Relaxed crystal structures

Y2W3O12 (Pbcn), relaxed in HSE06:
{"group": "Pbcn", "cell": {"a": 14.144, "b": 10.056, "c": 10.135}, "sites": [["Y", "8d", 0.1166, 0.2504, 0.0305], ["W", "4c", 0, 0.5272, 0.25], ["W", "8d", 0.1426, 0.1119, 0.3892], ["O", "8d", 0.0349, 0.1823, 0.4419], ["O", "8d", 0.065, 0.3714, 0.8597], ["O", "8d", 0.0789, 0.425, 0.1606], ["O", "8d", 0.1397, 0.0616, 0.9167], ["O", "8d", 0.1565, 0.1439, 0.2187], ["O", "8d", 0.2372, 0.1832, 0.479]]}

Nd2Mo3O12 (C2/c), relaxed in HSE06:
{"group": "C2/c", "cell": {"a": 7.499, "b": 11.826, "c": 11.861, "beta": 108.21}, "sites": [["Nd", "8f", 0.1689, 0.1235, 0.0885], ["Mo", "4e", 0, 0.8758, 0.25], ["Mo", "8f", 0.1655, 0.3703, 0.5749], ["O", "8f", 0.0203, 0.4448, 0.9016], ["O", "8f", 0.0618, 0.2728, 0.4628], ["O", "8f", 0.1246, 0.2024, 0.8806], ["O", "8f", 0.1566, 0.045, 0.4589], ["O", "8f", 0.1602, 0.0379, 0.7139], ["O", "8f", 0.2311, 0.1953, 0.2883]]}

Pr2W3O12 (C2/c), relaxed in HSE06:
{"group": "C2/c", "cell": {"a": 7.88, "b": 11.786, "c": 11.661, "beta": 109.66}, "sites": [["Pr", "8f", 0.1803, 0.1271, 0.0941], ["W", "4e", 0, 0.8828, 0.25], ["W", "8f", 0.1538, 0.3536, 0.5457], ["O", "8f", 0.0091, 0.0406, 0.8857], ["O", "8f", 0.07, 0.3016, 0.9631], ["O", "8f", 0.1169, 0.212, 0.4295], ["O", "8f", 0.139, 0.4626, 0.4425], ["O", "8f", 0.1905, 0.2038, 0.7836], ["O", "8f", 0.2224, 0.4184, 0.6915]]}

Rh2(SO4)3 (R-3), relaxed in HSE06:
{"group": "R-3", "cell": {"a": 8.148, "c": 22.132}, "sites": [["Rh", "6c", 0, 0, 0.1434], ["Rh", "6c", 0, 0, 0.3468], ["S", "18f", 0.0024, 0.2926, 0.7496], ["O", "18f", 0.0028, 0.7909, 0.1915], ["O", "18f", 0.0461, 0.2126, 0.0875], ["O", "18f", 0.0924, 0.2333, 0.4006], ["O", "18f", 0.0999, 0.5258, 0.3695]]}

Al2Mo3O12 (Pbcn), relaxed in HSE06:
{"group": "Pbcn", "cell": {"a": 12.637, "b": 9.05, "c": 9.136}, "sites": [["Al", "8d", 0.1183, 0.2502, 0.0337], ["Mo", "4c", 0, 0.5269, 0.25], ["Mo", "8d", 0.1448, 0.1062, 0.3843], ["O", "8d", 0.0231, 0.1832, 0.4323], ["O", "8d", 0.0674, 0.362, 0.8749], ["O", "8d", 0.0913, 0.4144, 0.1588], ["O", "8d", 0.14, 0.0847, 0.9121], ["O", "8d", 0.1661, 0.1417, 0.1982], ["O", "8d", 0.2445, 0.1839, 0.4925]]}

Y2Mo3O12 (Pba2), relaxed in HSE06:
{"group": "Pba2", "cell": {"a": 10.408, "b": 10.415, "c": 10.577}, "sites": [["Y", "4c", 0.0027, 0.1879, 0], ["Y", "4c", 0.188, 0.5011, 0.4754], ["Mo", "4c", 0.0008, 0.7927, 0.3811], ["Mo", "4c", 0.207, 0.5055, 0.0941], ["Mo", "4c", 0.2464, 0.7523, 0.7376], ["O", "4c", 0.003, 0.3723, 0.4291], ["O", "4c", 0.0105, 0.1963, 0.2172], ["O", "4c", 0.1294, 0.1273, 0.4477], ["O", "4c", 0.1259, 0.3735, 0.0327], ["O", "4c", 0.1278, 0.8221, 0.8323], ["O", "4c", 0.1278, 0.9976, 0.0465], ["O", "4c", 0.1383, 0.1819, 0.8361], ["O", "4c", 0.1443, 0.6501, 0.0396], ["O", "4c", 0.1468, 0.857, 0.4302], ["O", "4c", 0.177, 0.636, 0.6399], ["O", "4c", 0.1828, 0.3697, 0.6422], ["O", "4c", 0.1957, 0.5044, 0.2583]]}

In2Mo3O12 (Pbcn), relaxed in HSE06:
{"group": "Pbcn", "cell": {"a": 13.53, "b": 9.681, "c": 9.781}, "sites": [["In", "8d", 0.1178, 0.2497, 0.0342], ["Mo", "4c", 0, 0.9717, 0.25], ["Mo", "8d", 0.1447, 0.393, 0.3854], ["O", "8d", 0.031, 0.3215, 0.4307], ["O", "8d", 0.0641, 0.1321, 0.8658], ["O", "8d", 0.0848, 0.0765, 0.1634], ["O", "8d", 0.1412, 0.4283, 0.911], ["O", "8d", 0.1659, 0.3596, 0.2119], ["O", "8d", 0.2376, 0.3196, 0.4866]]}

Sc2W3O12 (Pbcn), relaxed in HSE06:
{"group": "Pbcn", "cell": {"a": 13.518, "b": 9.64, "c": 9.723}, "sites": [["Sc", "8d", 0.1173, 0.2497, 0.0316], ["W", "4c", 0, 0.9727, 0.25], ["W", "8d", 0.1437, 0.3907, 0.3871], ["O", "8d", 0.0302, 0.3175, 0.4386], ["O", "8d", 0.0667, 0.133, 0.8656], ["O", "8d", 0.0839, 0.0792, 0.159], ["O", "8d", 0.1403, 0.4283, 0.9145], ["O", "8d", 0.1606, 0.357, 0.2099], ["O", "8d", 0.2407, 0.3164, 0.4846]]}

Ti2(PO4)3 (R-3c), relaxed in HSE06:
{"group": "R-3c", "cell": {"a": 8.552, "c": 21.973}, "sites": [["Ti", "12c", 0, 0, 0.1406], ["P", "18e", 0.2817, 0, 0.25], ["O", "36f", 0.0331, 0.1958, 0.1944], ["O", "36f", 0.032, 0.1994, 0.9066]]}

Sc2(SO4)3 (R-3c), relaxed in HSE06:
{"group": "R-3c", "cell": {"a": 8.765, "c": 22.8}, "sites": [["Sc", "12c", 0, 0, 0.1449], ["S", "18e", 0.2862, 0, 0.25], ["O", "36f", 0.0284, 0.2069, 0.9068], ["O", "36f", 0.033, 0.2073, 0.1984]]}

Nd2(SO4)3 (C2/c), relaxed in HSE06:
{"group": "C2/c", "cell": {"a": 21.589, "b": 6.697, "c": 6.983, "beta": 106.98}, "sites": [["Nd", "8f", 0.132, 0.1457, 0.1342], ["S", "4e", 0, 0.161, 0.25], ["S", "8f", 0.1834, 0.3157, 0.6817], ["O", "8f", 0.0237, 0.2804, 0.1111], ["O", "8f", 0.0554, 0.0314, 0.3557], ["O", "8f", 0.1479, 0.4972, 0.1335], ["O", "8f", 0.1539, 0.1889, 0.8085], ["O", "8f", 0.1753, 0.1945, 0.4992], ["O", "8f", 0.2489, 0.1491, 0.2149]]}
